Relaxed crystal structures

Na3BiV2O8 (P-3), relaxed in r2SCAN:
{"group": "P-3", "cell": {"a": 5.712, "c": 7.409}, "sites": [["Bi", "1a", 0, 0, 0], ["Na", "1b", 0, 0, 0.5], ["Na", "2d", "1/3", "2/3", 0.7899], ["V", "2d", "1/3", "2/3", 0.2711], ["O", "2d", "1/3", "2/3", 0.4923], ["O", "6g", 0.2724, 0.3536, 0.1927]]}

Na2Bi2Al2O7 (P-3), relaxed in r2SCAN:
{"group": "P-3", "cell": {"a": 5.474, "c": 7.6}, "sites": [["O", "1b", 0, 0, 0.5], ["Al", "2c", 0, 0, 0.2692], ["Bi", "2d", "1/3", "2/3", 0.3549], ["Na", "2d", "1/3", "2/3", 0.9379], ["O", "6g", 0.2735, 0.3327, 0.1977]]}

Na2Bi2Ga2O7 (P-3), relaxed in r2SCAN:
{"group": "P-3", "cell": {"a": 5.533, "c": 7.743}, "sites": [["O", "1b", 0, 0, 0.5], ["Ga", "2c", 0, 0, 0.2628], ["Bi", "2d", "1/3", "2/3", 0.3504], ["Na", "2d", "1/3", "2/3", 0.9403], ["O", "6g", 0.2871, 0.3432, 0.1929]]}

Na5Bi3O10 (C2/m), relaxed in r2SCAN:
{"group": "C2/m", "cell": {"a": 5.725, "b": 16.249, "c": 5.932, "beta": 110.26}, "sites": [["Bi", "2a", 0, 0, 0], ["Bi", "4g", 0, 0.2013, 0], ["Na", "4g", 0, 0.4033, 0], ["Na", "2d", 0, 0.5, 0.5], ["Na", "4h", 0, 0.1089, 0.5], ["O", "4i", 0.7868, 0, 0.2147], ["O", "8j", 0.2114, 0.1016, 0.2133], ["O", "8j", 0.7598, 0.2071, 0.1996]]}

Na3BiO4 (Cmmm), relaxed in r2SCAN:
{"group": "Cmmm", "cell": {"a": 6.691, "b": 9.333, "c": 3.304}, "sites": [["Na", "2a", 0, 0, 0], ["Na", "4f", 0.25, 0.25, 0.5], ["Bi", "2b", 0.5, 0, 0], ["O", "4h", 0.2773, 0, 0.5], ["O", "4i", 0, 0.2832, 0]]}

NaBiO2 (P-3m1), relaxed in r2SCAN:
{"group": "P-3m1", "cell": {"a": 3.96, "c": 10.661}, "sites": [["Na", "2d", "1/3", "2/3", 0.9139], ["O", "2d", "1/3", "2/3", 0.1316], ["Bi", "2d", "1/3", "2/3", 0.3218], ["O", "2c", 0, 0, 0.3229]]}

Na5BiUO8 (Pmmm), relaxed in r2SCAN:
{"group": "Pmmm", "cell": {"a": 6.664, "b": 9.513, "c": 3.416}, "sites": [["Bi", "1a", 0, 0, 0], ["Na", "1b", 0.5, 0, 0], ["U", "1f", 0.5, 0.5, 0], ["Na", "4z", 0.2303, 0.2559, 0.5], ["O", "2j", 0.2223, 0, 0.5], ["O", "2m", 0, 0.2104, 0], ["O", "2l", 0.3041, 0.5, 0.5], ["O", "2o", 0.5, 0.2946, 0]]}

NaLi2BiO4 (P2/c), relaxed in r2SCAN:
{"group": "P2/c", "cell": {"a": 5.502, "b": 6.619, "c": 5.742, "beta": 87.25}, "sites": [["Bi", "2e", 0, 0.1233, 0.25], ["Na", "2e", 0, 0.6091, 0.25], ["Li", "4g", 0.4518, 0.2762, 0.0449], ["O", "4g", 0.1977, 0.1135, 0.9172], ["O", "4g", 0.2484, 0.337, 0.3401]]}

NaBiZnO4 (Pc), relaxed in r2SCAN:
{"group": "Pc", "cell": {"a": 5.525, "b": 6.443, "c": 5.871, "beta": 106.99}, "sites": [["Bi", "2a", 0, 0.128, 0.25], ["Na", "2a", -0.0993, 0.6252, 0.2549], ["Zn", "2a", 0.4116, 0.3793, 0.0988], ["O", "2a", 0.1986, 0.1243, 0.9821], ["O", "2a", 0.8134, 0.8887, 0.0108], ["O", "2a", 0.2556, 0.3896, 0.3601], ["O", "2a", 0.736, 0.657, 0.5628]]}

Na2AgBiO4 (P2/m), relaxed in r2SCAN:
{"group": "P2/m", "cell": {"a": 5.797, "b": 3.325, "c": 11.753, "beta": 86.5}, "sites": [["Na", "1a", 0, 0, 0], ["Na", "1e", 0.5, 0.5, 0], ["Na", "2n", 0.8092, 0.5, 0.2369], ["Bi", "2m", 0.3124, 0, 0.2299], ["Ag", "1c", 0, 0, 0.5], ["Ag", "1h", 0.5, 0.5, 0.5], ["O", "2n", 0.1734, 0.5, 0.1279], ["O", "2m", 0.6098, 0, 0.1304], ["O", "2n", 0.4453, 0.5, 0.3274], ["O", "2m", 0.0076, 0, 0.3245]]}

Na4Bi2HgO8 (P2/m), relaxed in r2SCAN:
{"group": "P2/m", "cell": {"a": 5.88, "b": 3.276, "c": 11.676, "beta": 81.89}, "sites": [["Na", "1a", 0, 0, 0], ["Na", "1e", 0.5, 0.5, 0], ["Na", "2n", 0.7642, 0.5, 0.2467], ["Bi", "2m", 0.286, 0, 0.2325], ["Hg", "1c", 0, 0, 0.5], ["O", "2n", 0.1511, 0.5, 0.1315], ["O", "2m", 0.5965, 0, 0.1312], ["O", "2n", 0.3761, 0.5, 0.3338], ["O", "2m", -0.0422, 0, 0.3337]]}

Na2AgBiO4 (P2/c), relaxed in r2SCAN:
{"group": "P2/c", "cell": {"a": 5.785, "b": 6.904, "c": 5.596, "beta": 105.03}, "sites": [["Bi", "2e", 0, 0.1314, 0.25], ["Na", "2e", 0, 0.6152, 0.25], ["Na", "2f", 0.5, 0.8602, 0.25], ["Ag", "2f", 0.5, 0.3823, 0.25], ["O", "4g", 0.2074, 0.0943, 0.9805], ["O", "4g", 0.2279, 0.3427, 0.4509]]}

Na2AgBiO4 (P2/c), relaxed in r2SCAN:
{"group": "P2/c", "cell": {"a": 5.863, "b": 6.91, "c": 5.702, "beta": 110.36}, "sites": [["Bi", "2e", 0, 0.1305, 0.25], ["Ag", "2e", 0, 0.609, 0.25], ["Na", "2f", 0.5, 0.8723, 0.25], ["Na", "2f", 0.5, 0.4015, 0.25], ["O", "4g", 0.2089, 0.0953, 1.0013], ["O", "4g", 0.2432, 0.3338, 0.461]]}

Na2AgBiO4 (P21/m), relaxed in r2SCAN:
{"group": "P2_1/m", "cell": {"a": 5.84, "b": 3.321, "c": 11.698, "beta": 86.68}, "sites": [["Na", "2e", 0.7318, 0.25, 0.0089], ["Na", "2e", 0.5781, 0.75, 0.2372], ["Bi", "2e", 0.083, 0.25, 0.2261], ["Ag", "2e", 0.7853, 0.25, 0.4968], ["O", "2e", 0.9451, 0.75, 0.127], ["O", "2e", 0.3763, 0.25, 0.1238], ["O", "2e", 0.218, 0.75, 0.3247], ["O", "2e", 0.7793, 0.25, 0.3214]]}

Na4Bi2HgO8 (P-1), relaxed in r2SCAN:
{"group": "P-1", "cell": {"a": 5.89, "b": 3.279, "c": 11.305, "alpha": 89.04, "beta": 96.7, "gamma": 90.16}, "sites": [["Na", "2i", 0.7334, 0.2507, 0.0103], ["Na", "2i", 0.6538, 0.7355, 0.2503], ["Bi", "2i", 0.1681, 0.2327, 0.2355], ["Hg", "1g", 0, 0.5, 0.5], ["O", "2i", -0.0174, 0.7437, 0.1347], ["O", "2i", 0.422, 0.2412, 0.1277], ["O", "2i", 0.3155, 0.7263, 0.3381], ["O", "2i", 0.8972, 0.2254, 0.3437]]}

Na4Bi2HgO8 (P2), relaxed in r2SCAN:
{"group": "P2", "cell": {"a": 5.847, "b": 6.733, "c": 5.665, "beta": 106.93}, "sites": [["Bi", "1a", 0, 0.131, 0], ["Bi", "1b", 0, 0.8755, 0.5], ["Na", "1a", 0, 0.6327, 0], ["Na", "1b", 0, 0.3923, 0.5], ["Na", "1c", 0.5, 0.8778, 0], ["Hg", "1c", 0.5, 0.3743, 0], ["Na", "1d", 0.5, 0.6164, 0.5], ["O", "2e", 0.193, 0.1149, 0.739], ["O", "2e", 0.2033, 0.9049, 0.2346], ["O", "2e", 0.2381, 0.3642, 0.1777], ["O", "2e", 0.2277, 0.6677, 0.7087]]}

Na4Bi2HgO8 (P2), relaxed in r2SCAN:
{"group": "P2", "cell": {"a": 5.751, "b": 6.861, "c": 5.603, "beta": 105.74}, "sites": [["Bi", "1a", 0, 0.131, 0], ["Bi", "1b", 0, 0.8653, 0.5], ["Na", "1a", 0, 0.6298, 0], ["Na", "1b", 0, 0.4016, 0.5], ["Na", "1c", 0.5, 0.8599, 0], ["Hg", "1c", 0.5, 0.3947, 0], ["Na", "1d", 0.5, 0.1428, 0.5], ["O", "2e", 0.2015, 0.1087, 0.7311], ["O", "2e", 0.2136, 0.9215, 0.2374], ["O", "2e", 0.2367, 0.354, 0.1858], ["O", "2e", 0.2175, 0.666, 0.7217]]}
